Relaxed structures from a DFT study of atomic F adsorbed on α-cristobalite SiO2(101) with 4.9 OCH3 per nm²

They can include metastable forms and reference structures, such as a clean host or a free molecule. Learned potentials proposed many of the starting structures, and made any amorphous part.

A slab (C8H32O64Si32), relaxed in r2SCAN+rVV10 with the first 40 atoms held:
136
Lattice="12.8567 0 0 -2.0524 12.6918 0 0 0 27" pbc="T T F"
H 7.08 2.814 5
H 3.353 5.987 5
H -0.375 9.16 5
H 8.755 12.333 5
H 1.73 0.184 5.474
H 10.859 3.357 5.474
H 7.132 6.53 5.474
H 3.405 9.703 5.474
O 5.86 1.102 6.332
O 2.133 4.275 6.332
O 11.262 7.448 6.332
O 7.535 10.621 6.332
Si 6.589 2.542 6.355
Si 2.862 5.715 6.355
Si -0.866 8.888 6.355
Si 8.264 12.061 6.355
Si 2.254 0.294 6.843
O 9.267 0.518 6.773
Si 11.383 3.467 6.843
O 5.539 3.691 6.773
Si 7.656 6.64 6.843
O 1.812 6.864 6.773
Si 3.929 9.813 6.843
O 10.941 10.037 6.773
O 0 2.816 6.898
O 9.129 5.989 6.898
O 5.402 9.162 6.898
O 1.675 12.335 6.898
Si 5.232 0.017 7.345
O 2.383 1.84 7.29
Si 1.505 3.19 7.345
O 11.512 5.013 7.29
Si 10.634 6.363 7.345
O 7.785 8.186 7.29
Si 6.907 9.536 7.345
O 4.058 11.358 7.29
O 7.806 2.577 7.414
O 4.078 5.75 7.414
O 0.351 8.923 7.414
O 9.48 12.096 7.414
Si 9.104 1.718 7.844
Si 5.377 4.891 7.844
Si 1.65 8.064 7.844
Si 10.779 11.237 7.844
O 10.407 2.674 7.865
O 6.679 5.848 7.865
O 2.952 9.02 7.865
O -0.775 12.193 7.865
O 5.26 0.653 8.831
O 1.532 3.826 8.831
O 10.661 7 8.831
O 6.934 10.172 8.831
O 8.91 1.116 9.328
O 5.182 4.288 9.327
O 1.456 7.461 9.327
O 10.585 10.635 9.328
Si 4.69 0.406 10.319
O 0.189 2.16 10.32
Si 0.963 3.579 10.319
O 9.319 5.332 10.319
Si 10.092 6.751 10.319
O 5.591 8.506 10.319
Si 6.365 9.924 10.319
O 1.863 11.679 10.319
O 3.67 1.586 10.725
O -0.057 4.759 10.725
O 9.072 7.931 10.725
O 5.345 11.105 10.725
Si 9.518 1.291 10.815
Si 5.791 4.464 10.813
Si 2.064 7.637 10.814
Si -1.663 10.81 10.815
O 10.984 0.623 10.918
O 7.256 3.795 10.916
O 3.53 6.969 10.919
O -0.198 10.143 10.919
O 9.666 2.853 11.203
O 5.94 6.026 11.2
O 2.212 9.199 11.201
O -1.516 12.372 11.203
Si 12.5 1.022 11.323
Si 8.772 4.194 11.322
Si 5.047 7.367 11.323
Si 1.319 10.54 11.323
O 5.902 0.443 11.387
O 2.175 3.616 11.387
O 11.304 6.789 11.387
O 7.577 9.962 11.387
O 8.521 0.548 11.844
Si 3.48 2.772 11.814
O 4.794 3.722 11.844
Si -0.247 5.945 11.814
O 1.066 6.895 11.844
Si 8.882 9.117 11.814
O 10.195 10.067 11.844
Si 5.155 12.29 11.814
O -0.25 1.608 12.829
O 8.878 4.782 12.828
O 5.157 7.951 12.83
O 1.43 11.125 12.83
O 3.205 2.223 13.308
O -0.523 5.396 13.308
O 8.606 8.568 13.308
O 4.879 11.741 13.308
H 4.381 0.557 13.723
H 0.652 3.73 13.724
H 9.783 6.902 13.723
H 6.056 10.076 13.723
H 0.972 0.289 13.87
H 10.103 3.466 13.87
H 6.41 6.648 13.855
H 2.668 9.809 13.855
C 0.012 0.8 13.972
C 9.141 3.975 13.972
C 5.444 7.144 13.968
C 1.709 10.319 13.97
H 12.077 0.059 14.12
C 4.196 1.566 14.096
H 5.135 2.127 14.092
H 8.351 3.232 14.119
C 0.468 4.739 14.097
H 1.407 5.3 14.091
H 4.665 6.392 14.123
C 9.598 7.911 14.096
H 10.536 8.472 14.092
H 0.92 9.577 14.129
C 5.87 11.084 14.096
H 6.809 11.646 14.093
H 0.049 1.458 14.84
H 9.177 4.633 14.839
H 5.481 7.802 14.837
H 1.757 10.978 14.836
H 3.82 1.512 15.118
H 0.093 4.686 15.119
H 9.221 7.857 15.118
H 5.494 11.029 15.118
